Relaxed point defects in LaZnAsO (P4/nmm)

Each is one defect in a periodic cell, named by the atoms that it adds and removes. Nearby atoms may have rearranged, and its site needn't be the most stable one. Unless it was free, the lattice is the bulk crystal's, which may come from another functional.

O in place of one La atom (As16La15O17Zn16, charge -3), loosely relaxed in r2SCAN:
64
Lattice="-8.1796 -8.1796 0 8.1796 -8.1796 0 0 -8.1796 9.1081" pbc="T T T"
O -1.055 -11.249 0.018
O -3.076 -9.226 0.033
O 1.01 -9.224 0.011
O -1.051 -7.164 0.031
La 5.134 -11.228 1.13
La 5.171 -7.159 1.15
La 1.01 -3.003 1.149
La -3.087 -11.269 1.219
La 1.02 -11.322 1.187
La 1.017 -7.164 1.172
La -3.154 -7.145 1.199
As -1.073 -17.416 2.938
As 3.282 -13.03 2.855
As -5.124 -13.312 2.973
As -1.096 -13.298 2.961
As -5.131 -9.292 2.976
As -1.035 -9.214 2.99
As 3.069 -9.144 2.984
As -0.956 -5.107 2.972
O 2.178 -14.24 3.618
Zn 0.945 -17.457 4.438
Zn -1.088 -15.4 4.454
Zn -3.086 -13.282 4.499
Zn 5.167 -13.222 4.476
Zn -5.099 -11.284 4.517
Zn -1.071 -11.281 4.519
Zn 3.118 -11.193 4.514
Zn 7.133 -11.243 4.533
Zn -3.093 -9.251 4.49
Zn 1.024 -9.24 4.484
Zn 5.116 -9.22 4.524
Zn -1.049 -7.16 4.495
Zn 3.056 -7.144 4.522
Zn 1.043 -5.128 4.511
Zn 2.91 -15.672 4.714
Zn 0.728 -13.449 4.672
As 1.021 -19.453 6.036
As -3.081 -15.333 6.04
As 5.016 -15.279 5.951
As 1.067 -11.356 5.974
As 0.988 -7.202 6.029
As -3.07 -11.248 6.1
As 5.14 -11.219 6.122
As 0.85 -15.502 6.172
La -0.975 -21.514 7.905
La -1.06 -17.403 7.926
La 3.049 -17.401 7.889
La -5.154 -17.331 7.911
La -5.168 -13.345 7.902
La -1.04 -13.319 7.882
La 3.072 -13.283 7.866
La -0.977 -9.157 7.867
O 1.019 -21.291 8.937
O -4.932 -15.335 8.946
O 6.953 -15.347 8.891
O 1.014 -9.404 8.89
O -1.043 -11.275 9.05
O 3.081 -19.398 9.074
O 5.088 -17.401 9.056
O 3.059 -15.34 9.066
O -3.041 -13.278 9.066
O 1.015 -13.304 9.071
O 5.074 -13.276 9.083
O 3.081 -11.282 9.098
